Relaxed structures from a DFT study of Co(CO)3(NO) adsorbed on bare Ir(111)

They can include metastable forms and reference structures, such as a clean host or a free molecule. Learned potentials proposed many of the starting structures, and made any amorphous part.

A slab (C3CoIr64NO4), relaxed in r2SCAN+rVV10 with the first 32 atoms held:
73
Lattice="10.8437 0 0 -5.4218 9.3909 0 0 0 28" pbc="T T F"
Ir 0 1.565 5
Ir 2.711 1.565 5
Ir 5.422 1.565 5
Ir 8.133 1.565 5
Ir -1.355 3.913 5
Ir 1.355 3.913 5
Ir 4.066 3.913 5
Ir 6.777 3.913 5
Ir -2.711 6.261 5
Ir 0 6.261 5
Ir 2.711 6.261 5
Ir 5.422 6.261 5
Ir -4.066 8.608 5
Ir -1.355 8.608 5
Ir 1.355 8.608 5
Ir 4.066 8.608 5
Ir 1.355 0.783 7.213
Ir 4.066 0.783 7.213
Ir 6.777 0.783 7.213
Ir 9.488 0.783 7.213
Ir 0 3.13 7.213
Ir 2.711 3.13 7.213
Ir 5.422 3.13 7.213
Ir 8.133 3.13 7.213
Ir -1.355 5.478 7.213
Ir 1.355 5.478 7.213
Ir 4.066 5.478 7.213
Ir 6.777 5.478 7.213
Ir -2.711 7.826 7.213
Ir 0 7.826 7.213
Ir 2.711 7.826 7.213
Ir 5.422 7.826 7.213
Ir -1.355 2.347 9.378
Ir 1.364 2.348 9.381
Ir 4.079 2.331 9.386
Ir 6.776 2.331 9.383
Ir -2.697 4.705 9.383
Ir 0.006 4.716 9.405
Ir 2.711 4.703 9.381
Ir 5.428 4.692 9.377
Ir -4.045 7.04 9.385
Ir 1.349 7.047 9.418
Ir 4.06 7.04 9.381
Ir -1.332 7.054 9.433
Ir -5.418 9.383 9.38
Ir -2.689 9.378 9.399
Ir 0.002 9.365 9.433
Ir 2.696 9.375 9.405
Ir 2.694 1.604 11.546
Ir 8.145 1.587 11.546
Ir -1.368 3.891 11.546
Ir 1.375 3.881 11.544
Ir -4.109 8.603 11.545
Ir 4.103 8.607 11.544
Ir -0.004 1.567 11.551
Ir 5.43 1.607 11.558
Ir 4.08 3.914 11.553
Ir 6.779 3.912 11.554
Ir -2.744 6.232 11.557
Ir 2.762 6.231 11.553
Ir 5.427 6.248 11.553
Ir 0.013 6.199 11.747
Ir 1.414 8.628 11.747
Ir -1.412 8.64 11.82
C -1.974 8.953 13.557
C 0.173 5.82 13.656
C 1.82 8.687 13.656
Co 0.127 7.753 13.796
O 0.249 5.009 14.495
O 2.558 9.033 14.494
O -2.489 9.241 14.552
N -0.096 7.882 15.391
O -0.282 7.989 16.516

A slab (C3CoIr64NO4), relaxed in r2SCAN+rVV10 with the first 32 atoms held:
73
Lattice="10.8437 0 0 -5.4218 9.3909 0 0 0 28" pbc="T T F"
Ir 0 1.565 5
Ir 2.711 1.565 5
Ir 5.422 1.565 5
Ir 8.133 1.565 5
Ir -1.355 3.913 5
Ir 1.355 3.913 5
Ir 4.066 3.913 5
Ir 6.777 3.913 5
Ir -2.711 6.261 5
Ir 0 6.261 5
Ir 2.711 6.261 5
Ir 5.422 6.261 5
Ir -4.066 8.608 5
Ir -1.355 8.608 5
Ir 1.355 8.608 5
Ir 4.066 8.608 5
Ir 1.355 0.783 7.213
Ir 4.066 0.783 7.213
Ir 6.777 0.783 7.213
Ir 9.488 0.783 7.213
Ir 0 3.13 7.213
Ir 2.711 3.13 7.213
Ir 5.422 3.13 7.213
Ir 8.133 3.13 7.213
Ir -1.355 5.478 7.213
Ir 1.355 5.478 7.213
Ir 4.066 5.478 7.213
Ir 6.777 5.478 7.213
Ir -2.711 7.826 7.213
Ir 0 7.826 7.213
Ir 2.711 7.826 7.213
Ir 5.422 7.826 7.213
Ir -0.001 0.023 9.408
Ir 2.711 0 9.377
Ir 5.434 -0.001 9.379
Ir 8.146 0.02 9.407
Ir -1.352 2.345 9.429
Ir 1.335 2.337 9.408
Ir 4.071 2.342 9.385
Ir 6.808 2.338 9.408
Ir -2.687 4.674 9.408
Ir -0.01 4.674 9.407
Ir 2.705 4.683 9.382
Ir 5.442 4.684 9.382
Ir -4.059 7.042 9.385
Ir -1.348 7.033 9.379
Ir 1.36 7.04 9.38
Ir 4.074 7.055 9.382
Ir 2.749 1.56 11.548
Ir 5.389 1.559 11.546
Ir -2.722 6.292 11.546
Ir 0.02 6.287 11.545
Ir -4.043 8.578 11.548
Ir 1.343 8.578 11.545
Ir 1.401 3.933 11.552
Ir 4.068 3.92 11.553
Ir 6.734 3.938 11.555
Ir 2.719 6.256 11.554
Ir 5.416 6.256 11.553
Ir -1.35 8.605 11.554
Ir 4.072 8.559 11.553
Ir 0.068 1.526 11.759
Ir 8.075 1.531 11.759
Ir -1.354 3.98 11.759
C 0.406 1.337 13.638
C 7.73 1.326 13.627
C -1.342 4.378 13.628
Co -1.345 2.341 13.802
O 7.088 0.95 14.525
O 1.061 0.964 14.528
O -1.331 5.122 14.527
N 9.488 2.346 15.417
O 9.484 2.348 16.56

A slab (C3CoIr64NO4), relaxed in r2SCAN+rVV10 with the first 32 atoms held:
73
Lattice="10.8437 0 0 -5.4218 9.3909 0 0 0 28" pbc="T T F"
Ir 0 1.565 5
Ir 2.711 1.565 5
Ir 5.422 1.565 5
Ir 8.133 1.565 5
Ir -1.355 3.913 5
Ir 1.355 3.913 5
Ir 4.066 3.913 5
Ir 6.777 3.913 5
Ir -2.711 6.261 5
Ir 0 6.261 5
Ir 2.711 6.261 5
Ir 5.422 6.261 5
Ir -4.066 8.608 5
Ir -1.355 8.608 5
Ir 1.355 8.608 5
Ir 4.066 8.608 5
Ir 1.355 0.783 7.213
Ir 4.066 0.783 7.213
Ir 6.777 0.783 7.213
Ir 9.488 0.783 7.213
Ir 0 3.13 7.213
Ir 2.711 3.13 7.213
Ir 5.422 3.13 7.213
Ir 8.133 3.13 7.213
Ir -1.355 5.478 7.213
Ir 1.355 5.478 7.213
Ir 4.066 5.478 7.213
Ir 6.777 5.478 7.213
Ir -2.711 7.826 7.213
Ir 0 7.826 7.213
Ir 2.711 7.826 7.213
Ir 5.422 7.826 7.213
Ir -1.354 2.344 9.377
Ir 1.365 2.345 9.382
Ir 4.079 2.333 9.386
Ir 6.776 2.332 9.384
Ir -2.698 4.701 9.382
Ir 0.007 4.719 9.415
Ir 2.71 4.702 9.384
Ir 5.428 4.691 9.378
Ir -4.05 7.04 9.381
Ir -1.333 7.049 9.422
Ir 1.346 7.048 9.422
Ir 4.061 7.04 9.381
Ir -5.417 9.385 9.382
Ir -2.682 9.375 9.409
Ir 0.005 9.37 9.42
Ir 2.695 9.375 9.406
Ir 2.698 1.592 11.548
Ir 8.147 1.586 11.546
Ir -1.367 3.888 11.548
Ir -4.102 8.605 11.543
Ir 4.106 8.606 11.545
Ir -0.001 1.567 11.554
Ir 5.425 1.605 11.559
Ir 1.374 3.882 11.552
Ir 4.076 3.913 11.554
Ir 6.779 3.911 11.555
Ir -2.747 6.229 11.551
Ir 2.759 6.228 11.552
Ir 5.426 6.249 11.553
Ir 0.01 6.182 11.735
Ir -1.425 8.647 11.762
Ir 1.426 8.638 11.75
C -1.845 8.696 13.641
C 1.838 8.659 13.643
N 0.017 6.083 13.707
Co 0.003 7.837 13.734
O 0.018 5.194 14.484
O 2.597 8.919 14.491
O -2.587 8.966 14.501
C -0.008 8.091 15.471
O -0.013 8.261 16.596

A slab (C3CoIr64NO4), relaxed in r2SCAN+rVV10 with the first 32 atoms held:
73
Lattice="10.8437 0 0 -5.4218 9.3909 0 0 0 28" pbc="T T F"
Ir 0 1.565 5
Ir 2.711 1.565 5
Ir 5.422 1.565 5
Ir 8.133 1.565 5
Ir -1.355 3.913 5
Ir 1.355 3.913 5
Ir 4.066 3.913 5
Ir 6.777 3.913 5
Ir -2.711 6.261 5
Ir 0 6.261 5
Ir 2.711 6.261 5
Ir 5.422 6.261 5
Ir -4.066 8.608 5
Ir -1.355 8.608 5
Ir 1.355 8.608 5
Ir 4.066 8.608 5
Ir 1.355 0.783 7.213
Ir 4.066 0.783 7.213
Ir 6.777 0.783 7.213
Ir 9.488 0.783 7.213
Ir 0 3.13 7.213
Ir 2.711 3.13 7.213
Ir 5.422 3.13 7.213
Ir 8.133 3.13 7.213
Ir -1.355 5.478 7.213
Ir 1.355 5.478 7.213
Ir 4.066 5.478 7.213
Ir 6.777 5.478 7.213
Ir -2.711 7.826 7.213
Ir 0 7.826 7.213
Ir 2.711 7.826 7.213
Ir 5.422 7.826 7.213
Ir 1.36 2.348 9.376
Ir 6.783 2.348 9.386
Ir 9.491 2.337 9.379
Ir 4.078 2.353 9.387
Ir 0.006 4.711 9.401
Ir 2.724 4.705 9.383
Ir 5.427 4.71 9.396
Ir 8.13 4.697 9.378
Ir -1.351 7.035 9.401
Ir 1.381 7.048 9.39
Ir 4.078 7.032 9.43
Ir 6.762 7.035 9.4
Ir -2.709 9.381 9.383
Ir 0.027 9.373 9.399
Ir 2.734 9.372 9.403
Ir 5.414 9.372 9.402
Ir 0.027 1.607 11.541
Ir -1.356 3.902 11.549
Ir 1.367 3.897 11.547
Ir -4.029 8.634 11.55
Ir -1.379 8.637 11.55
Ir 2.717 1.574 11.555
Ir 5.419 1.569 11.561
Ir 8.111 1.605 11.55
Ir 4.057 3.894 11.552
Ir 6.793 3.894 11.551
Ir -0.055 6.231 11.585
Ir 2.707 6.206 11.62
Ir -2.705 6.254 11.55
Ir 1.328 8.647 11.684
Ir 4.122 8.704 11.736
Ir 5.445 6.24 11.836
C 1.393 7.186 13.123
C 5.732 6.053 13.637
O 0.451 6.636 13.717
Co 3.158 7.502 13.704
C 4.131 9.148 13.663
O 9.925 0.527 14.462
O 5.958 5.91 14.756
N 3.118 7.046 15.255
O 3.119 6.623 16.32

A slab (C3CoIr64NO4), relaxed in r2SCAN+rVV10 with the first 32 atoms held:
73
Lattice="10.8437 0 0 -5.4218 9.3909 0 0 0 28" pbc="T T F"
Ir 0 1.565 5
Ir 2.711 1.565 5
Ir 5.422 1.565 5
Ir 8.133 1.565 5
Ir -1.355 3.913 5
Ir 1.355 3.913 5
Ir 4.066 3.913 5
Ir 6.777 3.913 5
Ir -2.711 6.261 5
Ir 0 6.261 5
Ir 2.711 6.261 5
Ir 5.422 6.261 5
Ir -4.066 8.608 5
Ir -1.355 8.608 5
Ir 1.355 8.608 5
Ir 4.066 8.608 5
Ir 1.355 0.783 7.213
Ir 4.066 0.783 7.213
Ir 6.777 0.783 7.213
Ir 9.488 0.783 7.213
Ir 0 3.13 7.213
Ir 2.711 3.13 7.213
Ir 5.422 3.13 7.213
Ir 8.133 3.13 7.213
Ir -1.355 5.478 7.213
Ir 1.355 5.478 7.213
Ir 4.066 5.478 7.213
Ir 6.777 5.478 7.213
Ir -2.711 7.826 7.213
Ir 0 7.826 7.213
Ir 2.711 7.826 7.213
Ir 5.422 7.826 7.213
Ir 0.011 0.002 9.381
Ir 2.714 0.019 9.405
Ir 5.424 0.011 9.387
Ir 8.133 0.003 9.383
Ir -1.348 2.348 9.386
Ir 1.368 2.352 9.419
Ir 4.063 2.353 9.411
Ir 6.775 2.356 9.405
Ir 0.015 4.679 9.412
Ir 2.716 4.673 9.417
Ir 5.44 4.68 9.392
Ir 8.127 4.682 9.396
Ir -4.059 7.036 9.382
Ir -1.353 7.038 9.388
Ir 1.365 7.034 9.383
Ir 4.073 7.028 9.384
Ir -4.083 8.587 11.548
Ir -0.034 1.537 11.555
Ir 5.442 1.532 11.563
Ir 8.147 1.536 11.555
Ir -1.365 3.905 11.552
Ir 4.085 3.928 11.569
Ir -2.71 6.276 11.553
Ir -0.009 6.284 11.552
Ir 2.712 6.293 11.558
Ir 5.412 6.273 11.554
Ir -1.341 8.582 11.553
Ir 1.361 8.602 11.56
Ir 4.068 8.602 11.553
Ir 2.729 1.497 11.733
Ir 1.303 3.949 11.732
Ir 6.78 3.915 11.781
Co 2.877 3.241 13.602
C 6.837 3.908 13.615
C 2.62 1.347 13.711
N 1.293 3.978 13.72
O 0.556 4.405 14.535
O 2.459 0.597 14.592
O 6.883 3.903 14.761
C 3.605 3.538 15.165
O 4.081 3.742 16.181

A slab (C3CoIr64NO4), relaxed in rev-vdW-DF2 with the first 32 atoms held:
73
Lattice="10.9141 0 0 -5.4571 9.4519 0 0 0 28.182" pbc="T T F"
Ir 0 1.575 5.033
Ir 2.729 1.575 5.033
Ir 5.457 1.575 5.033
Ir 8.186 1.575 5.033
Ir -1.364 3.938 5.033
Ir 1.364 3.938 5.033
Ir 4.092 3.938 5.033
Ir 6.821 3.938 5.033
Ir -2.729 6.302 5.033
Ir 0 6.302 5.033
Ir 2.729 6.302 5.033
Ir 5.457 6.302 5.033
Ir -4.092 8.664 5.033
Ir -1.364 8.664 5.033
Ir 1.364 8.664 5.033
Ir 4.092 8.664 5.033
Ir 1.364 0.788 7.26
Ir 4.092 0.788 7.26
Ir 6.821 0.788 7.26
Ir 9.55 0.788 7.26
Ir 0 3.15 7.26
Ir 2.729 3.15 7.26
Ir 5.457 3.15 7.26
Ir 8.186 3.15 7.26
Ir -1.364 5.514 7.26
Ir 1.364 5.514 7.26
Ir 4.092 5.514 7.26
Ir 6.821 5.514 7.26
Ir -2.729 7.877 7.26
Ir 0 7.877 7.26
Ir 2.729 7.877 7.26
Ir 5.457 7.877 7.26
Ir 2.728 0.001 9.439
Ir 5.468 0 9.44
Ir 4.096 2.358 9.445
Ir 2.722 4.714 9.442
Ir 5.475 4.715 9.442
Ir -4.087 7.089 9.444
Ir -1.358 7.08 9.44
Ir 1.368 7.087 9.441
Ir 4.1 7.101 9.442
Ir -0.001 0.024 9.47
Ir 8.198 0.021 9.469
Ir -1.361 2.361 9.49
Ir 1.343 2.352 9.47
Ir 6.851 2.353 9.47
Ir -2.706 4.705 9.47
Ir -0.012 4.705 9.47
Ir 2.766 1.571 11.622
Ir 5.422 1.57 11.62
Ir 4.093 3.946 11.629
Ir 1.409 3.96 11.628
Ir 6.776 3.965 11.631
Ir -2.741 6.334 11.62
Ir 0.019 6.329 11.62
Ir 2.735 6.297 11.629
Ir 5.45 6.297 11.629
Ir -4.07 8.634 11.622
Ir 1.35 8.634 11.619
Ir 4.097 8.615 11.628
Ir -1.359 8.662 11.629
Ir 0.066 1.537 11.833
Ir 8.126 1.541 11.829
Ir -1.365 4.007 11.828
C 0.403 1.343 13.722
C 7.784 1.344 13.715
C -1.367 4.4 13.715
Co -1.362 2.362 13.891
O 1.056 0.965 14.622
O 7.131 0.965 14.615
O -1.368 5.156 14.614
N 9.543 2.363 15.524
O 9.532 2.363 16.677

A slab (C3CoIr64NO4), relaxed in vdW-DF2 with the first 32 atoms held:
73
Lattice="11.2731 0 0 -5.6365 9.7628 0 0 0 29.1088" pbc="T T F"
Ir 0 1.627 5.198
Ir 2.818 1.627 5.198
Ir 5.637 1.627 5.198
Ir 8.455 1.627 5.198
Ir -1.409 4.068 5.198
Ir 1.409 4.068 5.198
Ir 4.227 4.068 5.198
Ir 7.045 4.068 5.198
Ir -2.818 6.509 5.198
Ir 0 6.509 5.198
Ir 2.818 6.509 5.198
Ir 5.637 6.509 5.198
Ir -4.227 8.949 5.198
Ir -1.409 8.949 5.198
Ir 1.409 8.949 5.198
Ir 4.227 8.949 5.198
Ir 1.409 0.814 7.499
Ir 4.227 0.814 7.499
Ir 7.045 0.814 7.499
Ir 9.864 0.814 7.499
Ir 0 3.254 7.499
Ir 2.818 3.254 7.499
Ir 5.637 3.254 7.499
Ir 8.455 3.254 7.499
Ir -1.409 5.695 7.499
Ir 1.409 5.695 7.499
Ir 4.227 5.695 7.499
Ir 7.045 5.695 7.499
Ir -2.818 8.136 7.499
Ir 0 8.136 7.499
Ir 2.818 8.136 7.499
Ir 5.637 8.136 7.499
Ir 2.811 0.003 9.739
Ir 5.65 0.003 9.743
Ir 4.229 2.439 9.745
Ir 2.805 4.869 9.742
Ir 5.659 4.873 9.746
Ir -4.223 7.324 9.748
Ir -1.406 7.311 9.74
Ir 1.414 7.323 9.742
Ir 4.236 7.341 9.747
Ir -0.01 0.042 9.79
Ir 8.469 0.024 9.774
Ir 1.371 2.432 9.781
Ir 7.073 2.435 9.772
Ir 9.84 2.426 9.836
Ir -2.788 4.848 9.792
Ir -0.02 4.85 9.78
Ir 2.869 1.624 11.989
Ir 5.586 1.632 11.99
Ir 1.464 4.101 11.999
Ir 4.229 4.081 12.005
Ir 7.001 4.103 12.014
Ir -2.833 6.547 11.996
Ir 0.027 6.549 11.988
Ir 2.831 6.506 12.005
Ir 5.63 6.507 12.007
Ir -4.204 8.918 12
Ir -1.408 8.945 12.003
Ir 1.396 8.905 11.988
Ir 4.239 8.901 12.012
Ir 0.092 1.577 12.271
Ir -1.41 4.163 12.26
Ir 8.379 1.585 12.362
C 7.783 1.254 14.116
C 0.502 1.522 14.22
C -1.252 4.554 14.207
Co -1.2 2.561 14.381
O 7.308 0.987 15.143
O 1.237 1.158 15.065
O -1.2 5.375 15.051
N 9.789 2.402 16.013
O 9.529 2.248 17.137

A slab (C3CoIr64NO4), relaxed in rev-vdW-DF2 with the first 32 atoms held:
73
Lattice="10.9141 0 0 -5.4571 9.4519 0 0 0 28.182" pbc="T T F"
Ir 0 1.575 5.033
Ir 2.729 1.575 5.033
Ir 5.457 1.575 5.033
Ir 8.186 1.575 5.033
Ir -1.364 3.938 5.033
Ir 1.364 3.938 5.033
Ir 4.092 3.938 5.033
Ir 6.821 3.938 5.033
Ir -2.729 6.302 5.033
Ir 0 6.302 5.033
Ir 2.729 6.302 5.033
Ir 5.457 6.302 5.033
Ir -4.092 8.664 5.033
Ir -1.364 8.664 5.033
Ir 1.364 8.664 5.033
Ir 4.092 8.664 5.033
Ir 1.364 0.788 7.26
Ir 4.092 0.788 7.26
Ir 6.821 0.788 7.26
Ir 9.55 0.788 7.26
Ir 0 3.15 7.26
Ir 2.729 3.15 7.26
Ir 5.457 3.15 7.26
Ir 8.186 3.15 7.26
Ir -1.364 5.514 7.26
Ir 1.364 5.514 7.26
Ir 4.092 5.514 7.26
Ir 6.821 5.514 7.26
Ir -2.729 7.877 7.26
Ir 0 7.877 7.26
Ir 2.729 7.877 7.26
Ir 5.457 7.877 7.26
Ir 0.01 0.002 9.442
Ir 5.459 0.011 9.448
Ir 8.185 0.004 9.444
Ir -1.358 2.363 9.446
Ir -4.086 7.083 9.441
Ir -1.363 7.084 9.447
Ir 1.372 7.081 9.444
Ir 4.098 7.075 9.444
Ir 2.73 0.02 9.466
Ir 1.377 2.369 9.483
Ir 4.088 2.367 9.473
Ir 6.819 2.372 9.466
Ir 0.016 4.709 9.474
Ir 2.733 4.705 9.478
Ir 5.474 4.71 9.456
Ir 8.179 4.713 9.457
Ir -0.036 1.548 11.63
Ir 5.476 1.542 11.639
Ir 8.2 1.546 11.63
Ir -1.375 3.93 11.627
Ir 4.111 3.954 11.645
Ir -2.728 6.319 11.627
Ir -0.01 6.326 11.627
Ir 2.729 6.336 11.633
Ir 5.447 6.314 11.628
Ir -4.112 8.642 11.622
Ir -1.349 8.637 11.627
Ir 1.369 8.659 11.635
Ir 4.093 8.658 11.628
Ir 2.747 1.505 11.806
Ir 6.823 3.941 11.846
Ir 1.309 3.978 11.811
Co 2.889 3.257 13.689
C 6.909 3.94 13.692
C 2.64 1.345 13.79
N 1.302 4.02 13.81
O 0.567 4.454 14.638
O 2.478 0.598 14.683
O 6.975 3.94 14.845
C 3.648 3.53 15.255
O 4.156 3.716 16.269

A slab (C3CoIr64NO4), relaxed in vdW-DF2 with the first 32 atoms held:
73
Lattice="11.2731 0 0 -5.6365 9.7628 0 0 0 29.1088" pbc="T T F"
Ir 0 1.627 5.198
Ir 2.818 1.627 5.198
Ir 5.637 1.627 5.198
Ir 8.455 1.627 5.198
Ir -1.409 4.068 5.198
Ir 1.409 4.068 5.198
Ir 4.227 4.068 5.198
Ir 7.045 4.068 5.198
Ir -2.818 6.509 5.198
Ir 0 6.509 5.198
Ir 2.818 6.509 5.198
Ir 5.637 6.509 5.198
Ir -4.227 8.949 5.198
Ir -1.409 8.949 5.198
Ir 1.409 8.949 5.198
Ir 4.227 8.949 5.198
Ir 1.409 0.814 7.499
Ir 4.227 0.814 7.499
Ir 7.045 0.814 7.499
Ir 9.864 0.814 7.499
Ir 0 3.254 7.499
Ir 2.818 3.254 7.499
Ir 5.637 3.254 7.499
Ir 8.455 3.254 7.499
Ir -1.409 5.695 7.499
Ir 1.409 5.695 7.499
Ir 4.227 5.695 7.499
Ir 7.045 5.695 7.499
Ir -2.818 8.136 7.499
Ir 0 8.136 7.499
Ir 2.818 8.136 7.499
Ir 5.637 8.136 7.499
Ir 0.012 0.007 9.744
Ir 5.636 0.017 9.749
Ir 8.451 0.007 9.746
Ir -1.403 2.445 9.75
Ir -4.221 7.316 9.745
Ir 1.416 7.312 9.745
Ir 4.232 7.304 9.746
Ir 2.818 0.034 9.784
Ir 4.217 2.449 9.786
Ir 1.422 2.451 9.79
Ir 7.04 2.457 9.776
Ir 0.019 4.861 9.791
Ir 2.823 4.856 9.787
Ir 5.652 4.86 9.769
Ir 8.442 4.866 9.766
Ir -1.411 7.316 9.752
Ir -0.041 1.596 12.005
Ir 5.663 1.587 12.014
Ir 8.47 1.596 12.007
Ir -1.43 4.058 12.005
Ir 4.243 4.084 12.035
Ir -2.822 6.53 12.004
Ir -0.016 6.541 12.003
Ir 5.62 6.523 12.008
Ir 2.819 6.555 12.006
Ir -4.256 8.925 11.998
Ir -1.389 8.917 12.004
Ir 1.413 8.944 12.01
Ir 4.229 8.944 12.006
Ir 1.329 4.122 12.232
Ir 2.846 1.531 12.259
Ir 7.044 4.073 12.304
Co 2.994 3.4 14.162
C 7.118 4.071 14.171
C 2.765 1.404 14.257
N 1.359 4.169 14.261
O 0.626 4.607 15.104
O 2.63 0.693 15.184
O 7.172 4.067 15.327
C 3.787 3.748 15.746
O 4.307 3.998 16.741
